Relaxed surfaces of ZrSb3 (P21/m)

Miller indices refer to the conventional cell with roughly a = 7.4 Å, b = 4.1 Å, c = 41.2 Å, beta = 90.3°. A slab's termination, or an adsorbate's site, needn't be the most stable one. Unless it was free, the lattice is the bulk crystal's, which may come from another functional.

A (001) slab (36 Sb and 12 Zr atoms), relaxed in r2SCAN+D4 with the first 37 atoms held:
48
Lattice="4.0463 0 0 0 7.4014 0 0 0 54.001" pbc="T T F"
Zr 3.035 5.424 11.727
Sb 1.012 3.189 11.867
Sb 3.035 0.979 12.88
Sb 1.012 6.431 13.717
Sb 3.035 4.215 14.705
Zr 1.012 1.938 14.858
Zr 1.012 5.636 16.557
Sb 3.035 0.512 16.699
Sb 1.012 2.735 17.688
Sb 3.035 4.671 18.543
Sb 1.012 6.89 19.528
Zr 3.035 1.769 19.673
Zr 3.035 5.469 21.375
Sb 1.012 3.189 21.517
Sb 3.035 0.968 22.503
Sb 1.012 6.433 23.361
Sb 3.035 4.213 24.346
Zr 1.012 1.932 24.489
Zr 1.012 5.633 26.191
Sb 3.035 0.512 26.336
Sb 1.012 2.731 27.321
Sb 3.035 4.666 28.176
Sb 1.012 6.889 29.165
Zr 3.035 1.765 29.307
Zr 3.035 5.463 31.006
Sb 1.012 3.187 31.159
Sb 3.035 0.971 32.147
Sb 1.012 6.422 32.984
Sb 3.035 4.212 33.997
Zr 1.012 1.977 34.137
Sb 3.035 0.476 35.829
Zr 1.012 5.618 35.805
Sb 1.012 2.794 37.093
Sb 3.035 4.749 37.983
Sb 1.012 7.283 38.364
Sb 3.035 1.647 40.754
Sb 1.012 5.365 40.836
Sb 3.035 0.182 7.546
Sb 1.012 2.614 7.878
Sb 3.035 4.601 8.737
Sb 1.012 6.914 9.985
Zr 3.035 1.771 10.073
Sb 1.012 2.874 42.374
Sb 3.035 6.665 42.379
Sb 1.012 0.634 44.932
Sb 3.035 4.293 44.928
Sb 3.035 1.876 46.532
Sb 1.012 5.576 46.489

A (001) slab (36 Sb and 12 Zr atoms), relaxed in r2SCAN+D4:
48
Lattice="4.0463 0 0 0 7.4014 0 0 0 53.9118" pbc="T T F"
Sb 1.012 0.57 7.419
Sb 3.035 4.426 7.502
Sb 3.035 1.893 8.953
Sb 1.012 5.638 9.134
Sb 3.035 0.122 11.554
Sb 1.012 2.647 11.895
Sb 3.035 4.596 12.794
Zr 3.035 1.793 14.089
Sb 1.012 6.94 14.051
Zr 3.035 5.424 15.747
Sb 1.012 3.196 15.896
Sb 3.035 0.983 16.905
Sb 1.012 6.435 17.739
Sb 3.035 4.219 18.727
Zr 1.012 1.942 18.883
Zr 1.012 5.64 20.579
Sb 3.035 0.516 20.726
Sb 1.012 2.74 21.712
Sb 3.035 4.673 22.566
Sb 1.012 6.892 23.55
Zr 3.035 1.771 23.697
Zr 3.035 5.469 25.398
Sb 1.012 3.19 25.543
Sb 3.035 0.968 26.527
Sb 1.012 6.434 27.385
Sb 3.035 4.211 28.369
Zr 1.012 1.932 28.514
Zr 1.012 5.63 30.215
Sb 3.035 0.509 30.361
Sb 1.012 2.728 31.346
Sb 3.035 4.662 32.2
Sb 1.012 6.885 33.186
Zr 3.035 1.761 33.333
Zr 3.035 5.46 35.029
Sb 1.012 3.182 35.185
Sb 3.035 0.966 36.173
Sb 1.012 6.418 37.007
Sb 3.035 4.206 38.016
Zr 1.012 1.978 38.165
Zr 1.012 5.608 39.822
Sb 3.035 0.462 39.861
Sb 1.012 2.806 41.118
Sb 3.035 4.754 42.017
Sb 1.012 7.279 42.358
Sb 3.035 1.764 44.778
Sb 1.012 5.509 44.959
Sb 1.012 2.975 46.41
Sb 3.035 6.831 46.493
